Relaxed structures from a DFT study of N on O's site in amorphous In-Ga-Zn oxide (In:Ga:Zn = 1:2:1)

They can include metastable forms and reference structures, such as a clean host or a free molecule. Learned potentials proposed many of the starting structures, and made any amorphous part.

A periodic cell (Ga36In18NO98Zn18, charge -1), relaxed in r2SCAN:
171
Lattice="12.9293 0 0 0 12.9293 0 0 0 12.9293" pbc="T T T"
Zn 5.075 2.234 0.031
O 7.371 6.394 0.069
Zn 12.539 7.491 0.433
O 6.251 11.237 0.386
In 5.628 5.395 0.462
In 9.329 5.928 0.544
Ga 4.802 12.424 0.518
Ga 2.449 10.783 0.589
O 0.939 4.004 0.739
O 4.448 7.458 0.718
Ga 7.951 11.93 0.778
In 5.376 9.36 0.908
O 0.66 0.648 1.032
O 11.489 9.078 0.964
O 3.696 4.696 1.103
Ga 12.012 1.572 1.263
O 10.305 0.996 1.4
O 9.258 7.921 1.37
O 5.087 0.99 1.55
O 1.093 7.842 1.512
In 2.695 6.642 1.578
O 4.014 10.932 1.634
O 1.171 10.837 1.881
O 7.539 2.33 2.444
O 9.185 4.951 2.423
O 6.095 4.917 2.474
Ga 0.805 12.526 2.523
Ga 0.915 3.637 2.609
Ga 10.558 8.827 2.583
O 7.913 12.465 2.566
Zn 7.849 8.203 2.652
O 12.376 2.518 2.797
O 6.075 8.787 2.765
Zn 0.606 9.191 2.758
Zn 9.117 1.24 2.862
Ga 7.641 4.072 2.993
Ga 6.171 1.167 3.091
O 9.049 9.755 3.136
O 2.498 2.903 3.235
In 4.201 4.361 3.285
O 3.293 6.205 3.534
O 11.12 7.187 3.459
Zn 3.697 11.471 3.5
O 12.215 12.791 3.484
O 0.489 5.118 3.563
O 2.171 12.825 3.732
Ga 9.785 5.963 3.844
O 11.858 9.617 3.778
O 4.944 2.519 3.909
Ga 8.357 11.217 3.924
O 4.725 0.061 4.093
Ga 3.313 1.436 4.107
O 8.398 7.098 4.178
Ga 11.849 1.563 4.45
O 10.021 1.793 4.497
O 1.044 8.165 4.452
Ga 5.71 9.315 4.527
O 3.927 9.872 4.52
O 6.695 10.877 4.668
O 7.037 1.092 4.84
O 7.708 4.09 4.851
Ga 12.115 7.911 4.894
Zn 12.117 4.677 5.017
In 1.734 6.111 4.978
In 11.675 11.338 4.968
O 9.648 11.945 4.993
O 10.247 4.934 5.271
O 12.684 2.914 5.445
In 6.085 3.008 5.615
O 4.839 4.757 5.587
Zn 4.959 6.661 5.714
In 2.373 9.236 5.7
O 0.878 10.791 5.726
Zn 1.311 12.69 5.715
In 5.914 12.463 5.838
In 8.849 0.839 5.944
O 2.494 1.415 5.931
O 12.718 6.339 5.941
Ga 7.988 7.585 5.863
N 6.159 8.101 5.901
O 12.334 0.429 5.989
O 2.065 4.368 6.192
O 3.085 7.231 6.278
Ga 8.796 4.393 6.363
O 11.16 8.387 6.39
Ga 1.238 2.792 6.466
O 4.979 1.66 6.983
O 8.184 6.078 6.955
O 8.394 9.009 6.982
O 4.269 11.902 6.967
O 7.67 12.392 6.952
Zn 3.601 4.772 7.136
O 11.487 11.242 7.116
O 7.482 2.815 7.212
Ga 3.487 0.568 7.462
Ga 11.415 0.128 7.602
O 9.958 1.239 7.715
In 10.159 9.729 7.74
In 12.188 7.148 7.829
O 2.327 9.445 7.81
O 1.725 12.533 7.796
Ga 6.578 8.684 7.862
In 0.586 10.679 7.971
O 9.553 4.259 8.106
Zn 4.265 10.389 8.147
O 0.961 2.497 8.268
Ga 3.13 7.54 8.252
O 4.751 8.518 8.326
Ga 6.184 2.116 8.363
O 1.208 6.809 8.532
O 3.971 5.825 8.593
O 6.427 10.41 8.634
Ga 8.748 6.08 8.735
O 12.068 9.167 8.729
Ga 7.663 11.8 8.674
Ga 9.727 2.65 8.954
O 9.452 11.23 9.042
O 6.51 0.487 9.109
Ga 1.187 0.825 9.114
O 10.523 6.689 9.15
O 7.572 7.655 9.153
O 12.359 12.925 9.151
O 3.175 1.076 9.323
O 5.229 3.258 9.457
Zn 0.154 3.558 9.714
Zn 5.404 5.178 9.686
O 11.338 2.573 9.835
O 7.59 5.272 10.077
O 4.013 10.897 10.107
Zn 3.448 2.887 10.194
O 0.967 10.469 10.238
O 2.928 7.958 10.271
O 8.403 2.366 10.377
In 1.35 6.277 10.506
Ga 12.379 9.443 10.534
O 1.984 4.143 10.636
Ga 2.622 9.775 10.612
Zn 6.021 10.351 10.589
Ga 11.849 1.031 10.745
O 12.413 5.145 10.66
O 7.62 11.616 10.694
Zn 3.81 12.726 10.658
O 0.788 1.199 10.916
In 7.08 0.691 11.046
Ga 11.119 6.591 10.968
Ga 9.566 11.402 10.979
In 7.193 7.294 11.152
O 10.323 0.18 11.32
Ga 7.749 3.908 11.303
O 5.196 6.17 11.325
O 12.647 7.759 11.264
O 10.843 10.037 11.269
O 9.553 7.518 11.658
O 5.751 8.835 11.734
O 5.17 0.51 11.818
Ga 3.968 7.494 11.793
O 3.246 2.528 12.255
O 6.243 3.597 12.322
O 2.417 6.207 12.315
O 2.877 9.423 12.413
Zn 1.879 1.123 12.536
O 11.723 2.368 12.513
O 9.183 3.995 12.455
Zn 12.242 4.247 12.509
In 9.599 1.9 12.571
Ga 2.461 4.231 12.589
O 2.969 12.351 12.612
Ga 9.978 9.08 12.765
O 9.032 10.722 12.824
O 7.925 0.683 12.893
O 11.37 5.958 12.903

A periodic cell (Ga36In18NO98Zn18, charge -1), relaxed in HSE06:
171
Lattice="12.9293 0 0 0 12.9293 0 0 0 12.9293" pbc="T T T"
Zn 5.069 2.234 0.021
O 7.379 6.37 0.051
In 5.637 5.386 0.45
Zn 12.536 7.5 0.421
O 6.261 11.239 0.397
In 9.329 5.925 0.548
Ga 4.82 12.429 0.522
Ga 2.465 10.794 0.593
O 4.444 7.477 0.711
O 0.944 4.024 0.754
Ga 7.967 11.929 0.763
In 5.388 9.365 0.91
O 0.652 0.63 1.031
O 11.475 9.071 0.971
O 3.706 4.711 1.084
Ga 12.021 1.579 1.254
O 10.314 1.026 1.389
O 9.251 7.912 1.368
O 1.085 7.812 1.522
O 5.1 0.993 1.551
In 2.704 6.649 1.557
O 4.029 10.934 1.631
O 1.195 10.835 1.889
O 9.166 4.961 2.426
O 7.526 2.328 2.465
O 6.086 4.904 2.46
O 7.977 12.43 2.549
Ga 0.801 12.519 2.524
Ga 0.912 3.645 2.622
Ga 10.552 8.809 2.587
Zn 7.851 8.181 2.674
Zn 0.6 9.181 2.747
Zn 9.108 1.225 2.841
O 12.4 2.494 2.799
O 6.079 8.796 2.763
Ga 7.632 4.072 2.999
Ga 6.138 1.209 3.112
O 2.502 2.914 3.232
O 9.053 9.718 3.169
In 4.199 4.369 3.275
O 3.251 6.181 3.507
O 11.105 7.182 3.478
Zn 3.7 11.48 3.498
O 12.219 12.772 3.492
O 0.465 5.101 3.592
O 2.166 12.833 3.73
O 11.857 9.608 3.778
O 4.928 2.538 3.927
Ga 9.777 5.952 3.854
Ga 8.368 11.198 3.916
O 4.714 0.082 4.099
Ga 3.295 1.446 4.116
O 8.391 7.08 4.198
Ga 11.846 1.55 4.446
O 10.018 1.751 4.487
O 1.038 8.16 4.459
Ga 5.714 9.324 4.526
O 3.931 9.884 4.535
O 6.696 10.889 4.654
O 7.027 1.095 4.851
O 7.693 4.087 4.853
Ga 12.112 7.908 4.899
In 1.717 6.108 4.972
In 11.679 11.324 4.966
O 9.65 11.909 5.007
Zn 12.105 4.668 5.059
O 10.227 4.912 5.27
O 12.67 2.897 5.458
In 6.073 3.022 5.627
O 4.837 4.772 5.584
Zn 4.958 6.678 5.74
In 2.37 9.228 5.689
O 0.878 10.782 5.727
Zn 1.304 12.685 5.715
In 5.917 12.464 5.826
In 8.854 0.801 5.923
O 2.485 1.421 5.932
Ga 7.991 7.584 5.877
N 6.171 8.116 5.903
O 12.332 0.419 5.98
O 12.71 6.343 5.957
O 2.042 4.374 6.194
O 3.072 7.229 6.265
Ga 8.773 4.393 6.371
O 11.178 8.396 6.399
Ga 1.229 2.794 6.467
O 4.958 1.694 6.998
O 8.184 6.08 6.965
O 8.412 8.993 7.003
O 4.292 11.925 6.975
O 7.657 12.398 6.951
Zn 3.589 4.779 7.118
O 11.495 11.243 7.112
O 7.442 2.866 7.225
Ga 3.487 0.578 7.46
Ga 11.414 0.13 7.588
O 9.952 1.236 7.693
In 10.168 9.74 7.73
In 12.189 7.161 7.836
O 2.327 9.445 7.787
O 1.725 12.529 7.79
Ga 6.582 8.685 7.867
In 0.594 10.671 7.958
O 9.543 4.249 8.104
Zn 4.268 10.399 8.149
Ga 3.129 7.549 8.246
O 0.969 2.498 8.269
O 4.748 8.527 8.3
Ga 6.168 2.134 8.371
O 1.2 6.831 8.55
O 3.971 5.838 8.571
O 6.434 10.408 8.638
Ga 8.75 6.074 8.742
O 12.065 9.176 8.724
Ga 7.662 11.803 8.672
Ga 9.725 2.643 8.945
O 9.446 11.221 9.036
O 12.357 0.011 9.131
O 6.535 0.513 9.11
Ga 1.187 0.823 9.103
O 10.531 6.674 9.151
O 7.553 7.64 9.16
O 3.17 1.063 9.323
O 5.214 3.265 9.472
Zn 0.147 3.562 9.713
Zn 5.39 5.184 9.683
O 11.336 2.567 9.824
O 7.606 5.271 10.088
O 4.016 10.893 10.111
Zn 3.435 2.875 10.202
O 0.972 10.458 10.216
O 2.941 7.965 10.274
O 8.416 2.369 10.383
In 1.35 6.277 10.507
Ga 12.381 9.447 10.525
O 1.982 4.15 10.646
Ga 2.624 9.775 10.615
Zn 6.034 10.347 10.591
Ga 11.853 1.026 10.726
O 12.421 5.154 10.664
O 7.629 11.628 10.685
Zn 3.825 12.723 10.662
O 0.786 1.175 10.907
In 7.095 0.693 11.043
Ga 11.12 6.598 10.968
Ga 9.576 11.402 10.97
In 7.195 7.288 11.154
O 10.337 0.178 11.314
Ga 7.759 3.909 11.311
O 5.203 6.178 11.326
O 12.644 7.765 11.259
O 10.858 10.047 11.272
O 9.556 7.531 11.652
O 5.777 8.836 11.748
O 5.19 0.509 11.818
Ga 3.972 7.491 11.79
O 3.234 2.527 12.262
O 6.249 3.597 12.323
O 2.421 6.212 12.303
O 2.857 9.435 12.413
Zn 1.87 1.11 12.533
O 11.735 2.377 12.51
O 9.182 3.983 12.47
Zn 12.246 4.259 12.517
In 9.618 1.9 12.557
Ga 2.458 4.233 12.591
O 2.989 12.357 12.621
Ga 9.979 9.079 12.76
O 9.032 10.714 12.805
O 7.952 0.678 12.876
O 11.354 5.964 12.893
